Relaxed structures from a DFT study of Si at the coincidence interface of Ir(111) with N-terminated TiN(111)

They can include metastable forms and reference structures, such as a clean host or a free molecule. Learned potentials proposed many of the starting structures, and made any amorphous part.

A periodic cell (Ir92N52SiTi39), relaxed in r2SCAN with the first 42 atoms held:
184
Lattice="10.8748 0 0 -5.4374 9.4178 0 0.0246 1.0838 21.7513" pbc="T T T"
Ti 7.55 0.943 17.796
Ti -0.409 1.743 17.827
Ti 2.505 2.425 17.762
Ti 5.468 3.04 17.786
Ti 0.479 4.67 17.812
Ti 3.389 5.272 17.8
Ti 1.255 7.512 17.805
Ti 4.16 8.182 17.803
Ti -3.866 8.955 17.81
Ti -0.899 9.644 17.826
Ti 8.428 3.881 17.874
Ti 6.262 5.952 17.871
Ti -1.74 6.808 17.893
N 5.825 1.366 18.747
N 0.884 2.955 18.691
N 3.794 3.553 18.684
N -2.586 10.158 18.69
N 8.801 2.199 18.814
N 6.695 4.219 18.769
N -1.159 5.136 18.775
N 1.765 5.807 18.752
N 4.616 6.474 18.802
N -3.465 7.292 18.777
N -0.461 7.974 18.8
N 5.375 9.483 18.754
N 2.506 8.688 18.97
Ir 9.23 3.09 20.644
Ir 5.172 5.687 20.643
Ir -1.414 7.909 20.645
Ir 1.109 3.146 20.675
Ir 3.842 3.274 20.67
Ir 6.533 3.368 20.664
Ir -0.319 5.431 20.665
Ir 2.393 5.567 20.666
Ir 1.184 7.924 20.712
Ir 3.858 7.929 20.713
Ir 6.763 7.881 20.669
Ir 2.51 10.25 20.707
Ir 5.287 10.157 20.667
Ir -2.848 10.258 20.674
Ir -0.138 10.369 20.663
Ir 7.953 5.562 20.823
Ir -0.234 1.309 1.113
Ir 2.49 1.342 1.104
Ir 7.887 1.319 1.108
Ir 5.183 1.369 1.112
Ir -1.601 3.645 1.15
Ir 1.107 3.663 1.113
Ir 3.823 3.707 1.113
Ir -0.205 6.029 1.119
Ir 2.484 6.031 1.144
Ir 5.217 6.076 1.106
Ir -4.262 8.401 1.113
Ir -1.561 8.413 1.119
Ir 1.121 8.413 1.146
Ir 3.861 8.392 1.134
Ir 6.523 3.72 1.152
Ir -2.896 6.066 1.154
Ir 9.279 0.546 3.324
Ir 1.122 0.56 3.335
Ir 3.831 0.563 3.349
Ir 6.556 0.554 3.326
Ir -0.243 2.901 3.336
Ir 2.476 2.911 3.343
Ir 7.918 2.897 3.338
Ir 1.133 5.26 3.334
Ir 3.861 5.27 3.342
Ir 6.576 5.256 3.341
Ir 2.498 7.612 3.337
Ir 5.22 7.619 3.317
Ir 5.205 2.906 3.35
Ir -1.591 5.251 3.364
Ir -2.95 7.613 3.354
Ir -0.23 7.62 3.368
Ir 1.129 2.127 5.571
Ir 3.839 2.134 5.567
Ir 6.549 2.119 5.56
Ir 9.274 2.118 5.569
Ir -0.216 4.477 5.561
Ir 2.501 4.492 5.551
Ir 5.228 4.47 5.58
Ir 7.932 4.461 5.58
Ir -1.59 6.825 5.57
Ir 1.133 6.841 5.556
Ir 3.856 6.833 5.557
Ir 6.571 6.816 5.558
Ir -2.968 9.19 5.57
Ir -0.259 9.196 5.57
Ir 2.47 9.192 5.554
Ir 5.195 9.186 5.554
Ir -0.255 1.337 7.78
Ir 7.878 1.321 7.756
Ir 2.438 1.373 7.815
Ir 5.14 1.365 7.788
Ir -1.551 3.67 7.779
Ir 3.882 3.714 7.759
Ir 1.202 3.756 7.787
Ir -2.945 6.007 7.765
Ir 5.176 6.019 7.764
Ir -0.207 6.072 7.782
Ir 2.52 6.101 7.77
Ir -4.363 8.365 7.789
Ir -1.66 8.399 7.798
Ir 1.092 8.441 7.778
Ir 3.837 8.428 7.765
Ir 6.538 3.7 7.964
Ir 6.376 0.699 9.928
Ir 8.277 2.604 9.945
Ir 2.792 3.14 9.943
Ir -1.467 5.21 9.945
Ir 1.292 5.408 9.929
Ir 5.055 7.382 9.923
Ir -3.087 7.464 9.932
Ir -0.297 7.691 9.936
Ir 2.482 7.887 9.937
Ir 3.584 0.554 9.974
Ir 0.065 2.923 9.955
Si 7.087 4.722 10.036
Ir -4.629 9.788 9.964
N 3.741 3.617 11.673
N 6.648 4.479 11.719
N 4.645 6.527 11.704
N 5.912 1.402 11.752
N 8.776 2.138 11.81
N 0.781 2.864 11.821
N 1.655 5.752 11.847
N 2.556 8.671 11.768
N 5.439 9.451 11.762
N 2.972 0.665 11.865
N -1.298 5.083 11.929
N -3.31 7.234 11.896
N -0.38 7.922 11.905
Ti 4.236 1.92 12.615
Ti 7.098 2.682 12.643
Ti 2.077 4.043 12.694
Ti 4.945 4.846 12.687
Ti 2.941 6.98 12.714
Ti 5.859 7.74 12.727
Ti 1.274 1.159 12.77
Ti -0.874 3.359 12.777
Ti 0.007 6.228 12.797
Ti -2.031 8.419 12.804
Ti 0.905 9.151 12.779
Ti 3.781 9.889 12.813
Ti 7.928 5.591 12.889
N 5.444 3.129 14.021
N 3.36 5.305 14.046
N 7.532 0.953 14.069
N -0.423 1.691 14.092
N 2.513 2.414 14.061
N 8.345 3.851 14.104
N 0.413 4.582 14.118
N 6.265 6.033 14.103
N 1.276 7.476 14.105
N 4.198 8.195 14.069
N -3.769 8.927 14.112
N -0.825 9.652 14.098
N -1.672 6.759 14.158
Ti 5.864 1.408 15.247
Ti 3.78 3.616 15.227
Ti 8.742 2.159 15.289
Ti 0.803 2.901 15.269
Ti 6.684 4.323 15.296
Ti -1.26 5.078 15.346
Ti 1.735 5.796 15.272
Ti 4.628 6.54 15.279
Ti -3.372 7.262 15.332
Ti -0.397 7.937 15.326
Ti 2.526 8.674 15.297
Ti 5.406 9.437 15.295
Ti -2.498 10.145 15.262
N 1.245 1.212 16.448
N 4.185 1.915 16.431
N 2.111 4.104 16.438
N 7.108 2.634 16.482
N -0.838 3.382 16.486
N 5.022 4.812 16.46
N 7.939 5.546 16.527
N 0.02 6.285 16.499
N 2.933 7.003 16.498
N 5.832 7.729 16.5
N -2.093 8.45 16.486
N 0.848 9.167 16.497
N 3.755 9.894 16.505

A periodic cell (Ir92N52SiTi39), relaxed in r2SCAN with the first 42 atoms held:
184
Lattice="10.8748 0 0 -5.4374 9.4178 0 0.0246 1.0838 21.7513" pbc="T T T"
Ti 7.55 0.943 17.796
Ti -0.409 1.743 17.827
Ti 2.505 2.425 17.762
Ti 5.468 3.04 17.786
Ti 0.479 4.67 17.812
Ti 3.389 5.272 17.8
Ti 1.255 7.512 17.805
Ti 4.16 8.182 17.803
Ti -3.866 8.955 17.81
Ti -0.899 9.644 17.826
Ti 8.428 3.881 17.874
Ti 6.262 5.952 17.871
Ti -1.74 6.808 17.893
N 5.825 1.366 18.747
N 0.884 2.955 18.691
N 3.794 3.553 18.684
N -2.586 10.158 18.69
N 8.801 2.199 18.814
N 6.695 4.219 18.769
N -1.159 5.136 18.775
N 1.765 5.807 18.752
N 4.616 6.474 18.802
N -3.465 7.292 18.777
N -0.461 7.974 18.8
N 5.375 9.483 18.754
N 2.506 8.688 18.97
Ir 9.23 3.09 20.644
Ir 5.172 5.687 20.643
Ir -1.414 7.909 20.645
Ir 1.109 3.146 20.675
Ir 3.842 3.274 20.67
Ir 6.533 3.368 20.664
Ir -0.319 5.431 20.665
Ir 2.393 5.567 20.666
Ir 1.184 7.924 20.712
Ir 3.858 7.929 20.713
Ir 6.763 7.881 20.669
Ir 2.51 10.25 20.707
Ir 5.287 10.157 20.667
Ir -2.848 10.258 20.674
Ir -0.138 10.369 20.663
Ir 7.953 5.562 20.823
Ir -0.224 1.317 1.111
Ir 2.502 1.349 1.101
Ir 7.898 1.328 1.107
Ir 5.196 1.386 1.114
Ir -1.595 3.652 1.149
Ir 1.116 3.668 1.111
Ir 3.834 3.713 1.112
Ir 6.534 3.726 1.15
Ir -0.191 6.035 1.111
Ir 2.494 6.037 1.14
Ir 5.228 6.082 1.109
Ir -4.254 8.409 1.107
Ir -1.552 8.424 1.12
Ir 1.133 8.418 1.141
Ir 3.874 8.402 1.132
Ir -2.886 6.072 1.152
Ir 1.144 0.576 3.327
Ir 3.855 0.579 3.347
Ir 6.583 0.562 3.324
Ir 9.299 0.559 3.319
Ir -0.224 2.92 3.332
Ir 2.492 2.93 3.331
Ir 7.943 2.91 3.35
Ir 1.151 5.277 3.337
Ir 3.875 5.288 3.338
Ir 6.595 5.28 3.337
Ir -2.929 7.631 3.341
Ir 2.514 7.627 3.327
Ir 5.236 7.631 3.316
Ir 5.225 2.924 3.365
Ir -1.574 5.269 3.358
Ir -0.202 7.636 3.353
Ir 6.591 6.846 5.547
Ir -1.563 6.854 5.55
Ir -2.935 9.218 5.549
Ir 5.226 9.209 5.538
Ir 1.152 2.149 5.57
Ir 6.582 2.139 5.559
Ir 9.308 2.14 5.565
Ir 3.858 2.158 5.557
Ir -0.198 4.5 5.559
Ir 2.522 4.516 5.554
Ir 5.233 4.492 5.56
Ir 7.952 4.495 5.574
Ir 1.159 6.862 5.563
Ir 3.886 6.851 5.578
Ir -0.225 9.216 5.553
Ir 2.508 9.207 5.564
Ir -4.268 8.418 7.716
Ir 3.91 8.444 7.747
Ir 7.926 1.342 7.776
Ir -0.191 1.351 7.79
Ir 2.498 1.412 7.789
Ir 5.188 1.399 7.774
Ir -1.537 3.681 7.778
Ir 3.896 3.725 7.76
Ir 6.596 3.686 7.787
Ir 1.213 3.759 7.789
Ir -2.917 6.052 7.776
Ir -0.19 6.096 7.774
Ir 2.55 6.124 7.778
Ir -1.609 8.451 7.777
Ir 1.126 8.469 7.771
Ir 5.242 6.024 7.888
Ir 6.384 0.768 9.924
Ir 0.004 2.952 9.927
Ir 2.739 3.118 9.936
Ir 6.743 5.062 9.926
Ir -1.482 5.243 9.934
Ir 1.251 5.429 9.929
Ir -3.066 7.586 9.925
Ir -0.279 7.733 9.926
Ir 2.506 7.896 9.936
Ir 5.42 9.115 9.92
Ir 3.622 0.594 9.958
Ir 8.179 2.712 9.956
Si 4.702 6.877 10.067
N 3.708 3.59 11.668
N 2.895 0.663 11.816
N 5.889 1.386 11.761
N 8.738 2.138 11.794
N 0.754 2.807 11.775
N 6.63 4.386 11.796
N 4.614 6.487 11.786
N 2.518 8.636 11.801
N 5.417 9.401 11.839
N -1.314 5.07 11.91
N 1.623 5.729 11.859
N -3.366 7.251 11.871
N -0.402 7.908 11.899
Ti 4.197 1.873 12.607
Ti 7.073 2.676 12.7
Ti 2.03 4.004 12.68
Ti 4.916 4.745 12.704
Ti 2.887 6.954 12.731
Ti 1.24 1.151 12.819
Ti -0.895 3.337 12.773
Ti 7.88 5.555 12.798
Ti -0.029 6.214 12.812
Ti 5.843 7.73 12.816
Ti -2.072 8.414 12.771
Ti 0.867 9.135 12.777
Ti 3.738 9.882 12.788
N 5.412 3.107 14.039
N 7.514 0.936 14.085
N -0.451 1.676 14.091
N 2.489 2.397 14.055
N 8.333 3.845 14.106
N 0.395 4.559 14.108
N 3.339 5.281 14.065
N 6.253 6.024 14.119
N -1.695 6.748 14.145
N 1.254 7.461 14.112
N 4.163 8.18 14.1
N -3.784 8.911 14.114
N -0.852 9.642 14.08
Ti 3.748 3.587 15.224
Ti 5.84 1.407 15.257
Ti 8.733 2.143 15.291
Ti 0.782 2.894 15.273
Ti 6.677 4.33 15.303
Ti -1.282 5.066 15.329
Ti 1.704 5.779 15.284
Ti 4.608 6.516 15.295
Ti -3.368 7.247 15.323
Ti -0.404 7.936 15.324
Ti 2.51 8.66 15.304
Ti 5.384 9.428 15.31
Ti -2.524 10.119 15.261
N 4.173 1.905 16.436
N 2.096 4.092 16.441
N 1.232 1.204 16.452
N 7.096 2.624 16.482
N -0.853 3.378 16.486
N 5.013 4.805 16.463
N 7.931 5.536 16.527
N 0.006 6.278 16.495
N 2.924 6.989 16.501
N 5.824 7.718 16.498
N -2.103 8.44 16.488
N 0.833 9.16 16.498
N 3.744 9.889 16.512

A periodic cell (Ir93N52SiTi39), relaxed in r2SCAN with the first 42 atoms held:
185
Lattice="10.8748 0 0 -5.4374 9.4178 0 0.0246 1.0838 21.7513" pbc="T T T"
Ti 7.55 0.943 17.796
Ti -0.409 1.743 17.827
Ti 2.505 2.425 17.762
Ti 5.468 3.04 17.786
Ti 0.479 4.67 17.812
Ti 3.389 5.272 17.8
Ti 1.255 7.512 17.805
Ti 4.16 8.182 17.803
Ti -3.866 8.955 17.81
Ti -0.899 9.644 17.826
Ti 8.428 3.881 17.874
Ti 6.262 5.952 17.871
Ti -1.74 6.808 17.893
N 5.825 1.366 18.747
N 0.884 2.955 18.691
N 3.794 3.553 18.684
N -2.586 10.158 18.69
N 8.801 2.199 18.814
N 6.695 4.219 18.769
N -1.159 5.136 18.775
N 1.765 5.807 18.752
N 4.616 6.474 18.802
N -3.465 7.292 18.777
N -0.461 7.974 18.8
N 5.375 9.483 18.754
N 2.506 8.688 18.97
Ir 9.23 3.09 20.644
Ir 5.172 5.687 20.643
Ir -1.414 7.909 20.645
Ir 1.109 3.146 20.675
Ir 3.842 3.274 20.67
Ir 6.533 3.368 20.664
Ir -0.319 5.431 20.665
Ir 2.393 5.567 20.666
Ir 1.184 7.924 20.712
Ir 3.858 7.929 20.713
Ir 6.763 7.881 20.669
Ir 2.51 10.25 20.707
Ir 5.287 10.157 20.667
Ir -2.848 10.258 20.674
Ir -0.138 10.369 20.663
Ir 7.953 5.562 20.823
Ir -0.233 1.308 1.109
Ir 2.489 1.34 1.098
Ir 7.889 1.318 1.102
Ir 5.183 1.369 1.103
Ir -1.599 3.642 1.14
Ir 1.106 3.66 1.104
Ir 3.823 3.705 1.11
Ir 6.524 3.718 1.143
Ir -0.201 6.025 1.103
Ir 2.482 6.029 1.131
Ir -2.895 6.068 1.144
Ir 5.218 6.076 1.102
Ir -4.262 8.4 1.108
Ir -1.559 8.412 1.108
Ir 1.124 8.405 1.129
Ir 3.865 8.394 1.13
Ir 6.563 0.545 3.308
Ir 9.282 0.545 3.32
Ir 1.12 0.558 3.326
Ir 3.829 0.555 3.33
Ir -0.244 2.902 3.329
Ir 2.47 2.909 3.328
Ir 5.207 2.9 3.33
Ir 7.923 2.895 3.328
Ir -1.582 5.257 3.342
Ir 1.131 5.266 3.321
Ir 3.858 5.277 3.325
Ir 6.58 5.259 3.321
Ir -2.95 7.614 3.348
Ir -0.223 7.617 3.337
Ir 2.496 7.617 3.319
Ir 5.219 7.619 3.313
Ir 3.825 2.119 5.521
Ir 6.557 2.105 5.529
Ir 2.481 4.501 5.508
Ir 5.219 4.476 5.513
Ir 7.962 4.476 5.526
Ir 6.572 6.821 5.548
Ir -0.252 9.169 5.52
Ir 1.124 2.127 5.563
Ir 9.284 2.114 5.557
Ir -0.21 4.481 5.556
Ir -1.59 6.827 5.553
Ir 1.129 6.847 5.562
Ir 3.853 6.829 5.553
Ir -2.969 9.189 5.562
Ir 2.483 9.185 5.557
Ir 5.196 9.182 5.553
Ir 5.146 1.323 7.691
Ir 3.849 3.718 7.659
Ir 6.601 3.668 7.677
Ir -0.258 1.339 7.775
Ir 7.918 1.313 7.774
Ir 2.428 1.368 7.8
Ir -1.545 3.671 7.775
Ir 1.206 3.746 7.78
Ir -2.947 5.99 7.784
Ir 5.207 5.988 7.75
Ir -0.216 6.078 7.785
Ir 2.516 6.087 7.77
Ir -4.353 8.37 7.776
Ir -1.651 8.4 7.777
Ir 1.101 8.45 7.78
Ir 3.848 8.398 7.776
Si 5.231 2.979 9.568
Ir 0.03 2.917 9.94
Ir 6.607 4.957 9.941
Ir -1.495 5.21 9.944
Ir 1.234 5.414 9.933
Ir 5.09 7.308 9.942
Ir -3.064 7.503 9.939
Ir -0.296 7.737 9.937
Ir 2.48 7.878 9.937
Ir 3.545 0.547 9.976
Ir 6.3 0.831 9.971
Ir 8.211 2.695 9.956
Ir 2.884 3.173 9.985
Ir -4.67 9.778 9.963
N 8.751 2.152 11.801
N 0.78 2.869 11.812
N 3.747 3.607 11.79
N 4.627 6.568 11.758
N 2.557 8.675 11.768
N 5.437 9.454 11.776
N 2.985 0.69 11.889
N 5.893 1.42 11.864
N 6.675 4.39 11.876
N -1.285 5.085 11.915
N 1.654 5.766 11.85
N -3.316 7.282 11.905
N -0.384 7.927 11.913
Ti 2.07 4.061 12.694
Ti 4.974 4.886 12.684
Ti 2.933 6.999 12.737
Ti 1.271 1.177 12.752
Ti 4.223 1.919 12.762
Ti 7.117 2.686 12.771
Ti -0.873 3.356 12.777
Ti 7.919 5.589 12.793
Ti 0.007 6.232 12.808
Ti 5.856 7.767 12.783
Ti -2.031 8.439 12.812
Ti 0.896 9.153 12.761
Ti 3.772 9.904 12.805
N 7.535 0.95 14.099
N -0.426 1.696 14.09
N 2.503 2.416 14.088
N 5.441 3.127 14.095
N 8.363 3.861 14.127
N 0.415 4.587 14.118
N 3.364 5.311 14.075
N 6.273 6.044 14.117
N 1.274 7.479 14.114
N 4.192 8.209 14.082
N -3.768 8.938 14.122
N -0.825 9.646 14.126
N -1.676 6.757 14.159
Ti 5.872 1.395 15.292
Ti 8.758 2.158 15.316
Ti 0.816 2.905 15.264
Ti 3.786 3.63 15.253
Ti 6.682 4.33 15.31
Ti -1.269 5.076 15.335
Ti 1.717 5.802 15.293
Ti 4.616 6.547 15.293
Ti -3.364 7.252 15.332
Ti -0.388 7.952 15.332
Ti 2.534 8.678 15.3
Ti 5.404 9.445 15.298
Ti -2.516 10.134 15.287
N 4.183 1.917 16.444
N 2.109 4.109 16.445
N 1.243 1.215 16.456
N 7.116 2.636 16.496
N -0.839 3.386 16.489
N 5.024 4.82 16.473
N 7.943 5.553 16.532
N 0.02 6.285 16.5
N 2.934 7.002 16.505
N 5.835 7.73 16.499
N -2.098 8.447 16.492
N 0.846 9.164 16.512
N 3.758 9.897 16.513

A periodic cell (Ir93N52SiTi39), relaxed in r2SCAN with the first 42 atoms held:
185
Lattice="10.8748 0 0 -5.4374 9.4178 0 0.0246 1.0838 21.7513" pbc="T T T"
Ti 7.55 0.943 17.796
Ti -0.409 1.743 17.827
Ti 2.505 2.425 17.762
Ti 5.468 3.04 17.786
Ti 0.479 4.67 17.812
Ti 3.389 5.272 17.8
Ti 1.255 7.512 17.805
Ti 4.16 8.182 17.803
Ti -3.866 8.955 17.81
Ti -0.899 9.644 17.826
Ti 8.428 3.881 17.874
Ti 6.262 5.952 17.871
Ti -1.74 6.808 17.893
N 5.825 1.366 18.747
N 0.884 2.955 18.691
N 3.794 3.553 18.684
N -2.586 10.158 18.69
N 8.801 2.199 18.814
N 6.695 4.219 18.769
N -1.159 5.136 18.775
N 1.765 5.807 18.752
N 4.616 6.474 18.802
N -3.465 7.292 18.777
N -0.461 7.974 18.8
N 5.375 9.483 18.754
N 2.506 8.688 18.97
Ir 9.23 3.09 20.644
Ir 5.172 5.687 20.643
Ir -1.414 7.909 20.645
Ir 1.109 3.146 20.675
Ir 3.842 3.274 20.67
Ir 6.533 3.368 20.664
Ir -0.319 5.431 20.665
Ir 2.393 5.567 20.666
Ir 1.184 7.924 20.712
Ir 3.858 7.929 20.713
Ir 6.763 7.881 20.669
Ir 2.51 10.25 20.707
Ir 5.287 10.157 20.667
Ir -2.848 10.258 20.674
Ir -0.138 10.369 20.663
Ir 7.953 5.562 20.823
Ir -0.236 1.315 1.112
Ir 2.488 1.347 1.1
Ir 7.887 1.324 1.104
Ir 5.184 1.375 1.105
Ir -1.602 3.649 1.148
Ir 1.106 3.667 1.112
Ir 3.822 3.713 1.113
Ir 6.521 3.726 1.147
Ir -0.201 6.032 1.115
Ir 2.481 6.036 1.141
Ir -2.896 6.069 1.149
Ir 5.215 6.081 1.107
Ir -4.266 8.406 1.109
Ir -1.562 8.418 1.119
Ir 1.121 8.417 1.143
Ir 3.858 8.396 1.135
Ir 1.123 0.566 3.329
Ir 3.831 0.565 3.328
Ir 6.554 0.564 3.318
Ir 9.276 0.554 3.321
Ir -0.245 2.91 3.335
Ir 2.475 2.917 3.341
Ir 5.203 2.918 3.345
Ir 7.917 2.908 3.333
Ir 1.13 5.264 3.339
Ir 3.855 5.28 3.34
Ir 6.573 5.271 3.339
Ir -2.944 7.625 3.335
Ir 2.492 7.619 3.337
Ir 5.217 7.63 3.314
Ir -1.596 5.258 3.361
Ir -0.231 7.622 3.364
Ir 3.84 2.138 5.544
Ir 6.545 2.118 5.539
Ir 6.567 6.847 5.542
Ir 2.467 9.199 5.549
Ir 1.128 2.143 5.565
Ir 9.269 2.13 5.564
Ir -0.225 4.483 5.565
Ir 2.5 4.494 5.556
Ir 5.224 4.487 5.571
Ir 7.921 4.475 5.578
Ir -1.599 6.836 5.562
Ir 1.128 6.843 5.56
Ir 3.85 6.851 5.554
Ir -2.969 9.207 5.562
Ir -0.262 9.202 5.556
Ir 5.193 9.207 5.55
Ir 7.873 1.322 7.747
Ir 5.19 6.058 7.742
Ir -0.267 1.368 7.775
Ir 2.437 1.388 7.8
Ir 5.137 1.373 7.773
Ir -1.572 3.691 7.784
Ir 3.896 3.728 7.773
Ir 6.57 3.686 7.839
Ir 1.183 3.77 7.79
Ir -2.964 6.027 7.771
Ir -0.235 6.077 7.786
Ir 2.504 6.121 7.767
Ir -4.354 8.405 7.778
Ir -1.649 8.412 7.781
Ir 1.081 8.448 7.772
Ir 3.826 8.461 7.762
Ir 6.372 0.697 9.929
Ir 8.21 2.625 9.937
Ir 2.693 3.049 9.938
Ir 1.264 5.423 9.931
Ir -3.05 7.535 9.925
Ir 5.108 7.551 9.905
Ir -0.305 7.686 9.937
Ir 2.466 7.908 9.933
Ir 3.616 0.553 9.961
Ir -0.013 2.976 9.957
Ir 4.455 5.044 10.029
Ir -1.595 5.217 9.951
Ir -4.55 9.904 9.957
Si 6.838 4.594 10.102
N 3.765 3.634 11.663
N 4.639 6.488 11.67
N 5.451 9.432 11.731
N 5.916 1.398 11.759
N 8.777 2.137 11.799
N 0.772 2.868 11.815
N 2.567 8.659 11.775
N 2.99 0.661 11.863
N 6.721 4.401 11.864
N -1.296 5.076 11.923
N 1.66 5.744 11.852
N -3.317 7.241 11.883
N -0.383 7.915 11.906
Ti 4.248 1.915 12.635
Ti 7.121 2.64 12.705
Ti 2.073 4.033 12.703
Ti 2.927 6.973 12.747
Ti 1.276 1.156 12.761
Ti -0.876 3.352 12.785
Ti 5 4.832 12.785
Ti 0.012 6.223 12.801
Ti 5.862 7.73 12.756
Ti -2.037 8.419 12.81
Ti 0.903 9.138 12.768
Ti 3.795 9.88 12.791
Ti 7.944 5.586 12.856
N 7.539 0.948 14.075
N -0.418 1.682 14.084
N 2.519 2.412 14.052
N 5.445 3.116 14.052
N 8.367 3.846 14.134
N 0.419 4.577 14.117
N 3.362 5.3 14.064
N 6.271 6.025 14.113
N 1.276 7.472 14.104
N 4.202 8.186 14.06
N -3.769 8.92 14.1
N -0.819 9.645 14.1
N -1.667 6.751 14.162
Ti 3.779 3.611 15.239
Ti 5.862 1.405 15.259
Ti 8.759 2.146 15.302
Ti 0.813 2.895 15.265
Ti 6.7 4.321 15.315
Ti -1.248 5.074 15.348
Ti 1.743 5.79 15.278
Ti 4.626 6.539 15.291
Ti -3.366 7.251 15.332
Ti -0.384 7.94 15.326
Ti 2.539 8.671 15.289
Ti 5.412 9.43 15.287
Ti -2.502 10.14 15.259
N 1.248 1.208 16.447
N 4.186 1.908 16.436
N 2.111 4.1 16.443
N 7.115 2.628 16.488
N -0.833 3.378 16.487
N 5.026 4.809 16.467
N 7.945 5.545 16.532
N 0.023 6.283 16.499
N 2.936 7.001 16.503
N 5.836 7.726 16.5
N -2.091 8.445 16.484
N 0.852 9.165 16.498
N 3.759 9.891 16.507

A periodic cell (Ir92N52SiTi39), relaxed in r2SCAN with the first 42 atoms held:
184
Lattice="10.8748 0 0 -5.4374 9.4178 0 0.0246 1.0838 21.7513" pbc="T T T"
Ti 7.55 0.943 17.796
Ti -0.409 1.743 17.827
Ti 2.505 2.425 17.762
Ti 5.468 3.04 17.786
Ti 0.479 4.67 17.812
Ti 3.389 5.272 17.8
Ti 1.255 7.512 17.805
Ti 4.16 8.182 17.803
Ti -3.866 8.955 17.81
Ti -0.899 9.644 17.826
Ti 8.428 3.881 17.874
Ti 6.262 5.952 17.871
Ti -1.74 6.808 17.893
N 5.825 1.366 18.747
N 0.884 2.955 18.691
N 3.794 3.553 18.684
N -2.586 10.158 18.69
N 8.801 2.199 18.814
N 6.695 4.219 18.769
N -1.159 5.136 18.775
N 1.765 5.807 18.752
N 4.616 6.474 18.802
N -3.465 7.292 18.777
N -0.461 7.974 18.8
N 5.375 9.483 18.754
N 2.506 8.688 18.97
Ir 9.23 3.09 20.644
Ir 5.172 5.687 20.643
Ir -1.414 7.909 20.645
Ir 1.109 3.146 20.675
Ir 3.842 3.274 20.67
Ir 6.533 3.368 20.664
Ir -0.319 5.431 20.665
Ir 2.393 5.567 20.666
Ir 1.184 7.924 20.712
Ir 3.858 7.929 20.713
Ir 6.763 7.881 20.669
Ir 2.51 10.25 20.707
Ir 5.287 10.157 20.667
Ir -2.848 10.258 20.674
Ir -0.138 10.369 20.663
Ir 7.953 5.562 20.823
Ir -0.24 1.313 1.114
Ir 2.484 1.343 1.101
Ir 7.883 1.322 1.107
Ir 5.178 1.372 1.11
Ir 1.102 3.664 1.11
Ir 3.816 3.707 1.116
Ir 6.518 3.723 1.148
Ir -0.208 6.029 1.115
Ir 2.477 6.031 1.14
Ir 5.21 6.076 1.11
Ir -4.268 8.402 1.114
Ir -1.568 8.415 1.124
Ir 1.117 8.409 1.139
Ir 3.859 8.394 1.134
Ir -1.61 3.651 1.15
Ir -2.908 6.065 1.158
Ir 9.268 0.548 3.327
Ir 1.11 0.563 3.329
Ir 3.822 0.564 3.342
Ir 6.552 0.554 3.319
Ir -0.255 2.906 3.327
Ir 2.463 2.915 3.344
Ir 5.195 2.906 3.348
Ir 7.909 2.899 3.339
Ir 1.117 5.268 3.327
Ir 3.843 5.274 3.342
Ir 6.56 5.258 3.345
Ir 2.486 7.618 3.33
Ir 5.206 7.619 3.321
Ir -1.6 5.255 3.375
Ir -2.964 7.622 3.365
Ir -0.231 7.627 3.358
Ir 1.112 2.136 5.562
Ir 3.813 2.135 5.559
Ir 6.53 2.122 5.564
Ir 9.265 2.12 5.56
Ir -0.23 4.484 5.564
Ir 2.478 4.491 5.556
Ir 5.193 4.47 5.562
Ir 7.915 4.467 5.577
Ir -1.605 6.838 5.55
Ir 1.119 6.842 5.568
Ir 3.837 6.822 5.574
Ir 6.551 6.822 5.564
Ir -2.982 9.196 5.566
Ir -0.267 9.199 5.564
Ir 2.467 9.188 5.562
Ir 5.18 9.184 5.556
Ir -0.271 1.349 7.778
Ir 7.89 1.318 7.775
Ir 2.411 1.363 7.761
Ir 5.124 1.366 7.771
Ir -1.577 3.665 7.779
Ir 6.555 3.655 7.785
Ir 1.151 3.752 7.78
Ir -2.952 6.018 7.775
Ir 5.208 5.982 7.786
Ir -0.242 6.082 7.769
Ir 2.498 6.079 7.798
Ir -4.369 8.382 7.784
Ir -1.665 8.421 7.79
Ir 1.086 8.448 7.782
Ir 3.838 8.405 7.774
Ir 3.822 3.722 7.858
Ir 6.377 0.728 9.936
Ir -0.005 2.926 9.933
Ir 6.681 5.047 9.936
Ir -1.521 5.218 9.933
Ir 1.171 5.439 9.928
Ir 5.076 7.351 9.947
Ir -3.069 7.527 9.937
Ir -0.303 7.716 9.932
Ir 2.477 7.905 9.939
Ir 3.582 0.634 9.96
Ir 8.155 2.699 9.953
Si 3.716 2.974 10.008
Ir -4.644 9.818 9.956
N 3.782 3.577 11.63
N 4.639 6.559 11.745
N 5.934 1.404 11.787
N 8.77 2.155 11.775
N 0.812 2.89 11.773
N 6.678 4.391 11.811
N 1.667 5.734 11.821
N 2.574 8.671 11.774
N 5.453 9.46 11.766
N 2.988 0.709 11.88
N -1.282 5.085 11.903
N -3.309 7.273 11.894
N -0.364 7.919 11.906
Ti 1.285 1.192 12.738
Ti 4.283 1.872 12.724
Ti 7.126 2.688 12.724
Ti 2.073 4.042 12.701
Ti 5.007 4.889 12.674
Ti 2.939 6.981 12.719
Ti -0.855 3.358 12.768
Ti 7.926 5.582 12.812
Ti 0.021 6.221 12.81
Ti 5.864 7.772 12.769
Ti -2.019 8.435 12.779
Ti 0.914 9.148 12.776
Ti 3.782 9.911 12.794
N 3.376 5.296 14.043
N 7.547 0.951 14.086
N -0.414 1.698 14.079
N 2.521 2.42 14.068
N 5.449 3.123 14.061
N 8.366 3.858 14.111
N 0.428 4.577 14.1
N 6.274 6.037 14.097
N -1.668 6.757 14.146
N 1.288 7.472 14.105
N 4.202 8.206 14.075
N -3.761 8.938 14.111
N -0.811 9.647 14.1
Ti 3.793 3.621 15.228
Ti 5.883 1.403 15.277
Ti 8.758 2.157 15.301
Ti 0.819 2.905 15.263
Ti 6.694 4.325 15.303
Ti -1.251 5.073 15.328
Ti 1.732 5.798 15.283
Ti 4.625 6.535 15.279
Ti -3.358 7.248 15.322
Ti -0.386 7.955 15.321
Ti 2.542 8.67 15.294
Ti 5.412 9.445 15.292
Ti -2.507 10.14 15.27
N 4.19 1.915 16.435
N 2.118 4.105 16.437
N 1.25 1.212 16.45
N 7.12 2.635 16.49
N -0.832 3.385 16.484
N 5.029 4.816 16.464
N 7.947 5.551 16.524
N 0.026 6.284 16.493
N 2.94 7 16.5
N 5.84 7.729 16.491
N -2.093 8.446 16.484
N 0.853 9.164 16.504
N 3.763 9.897 16.507
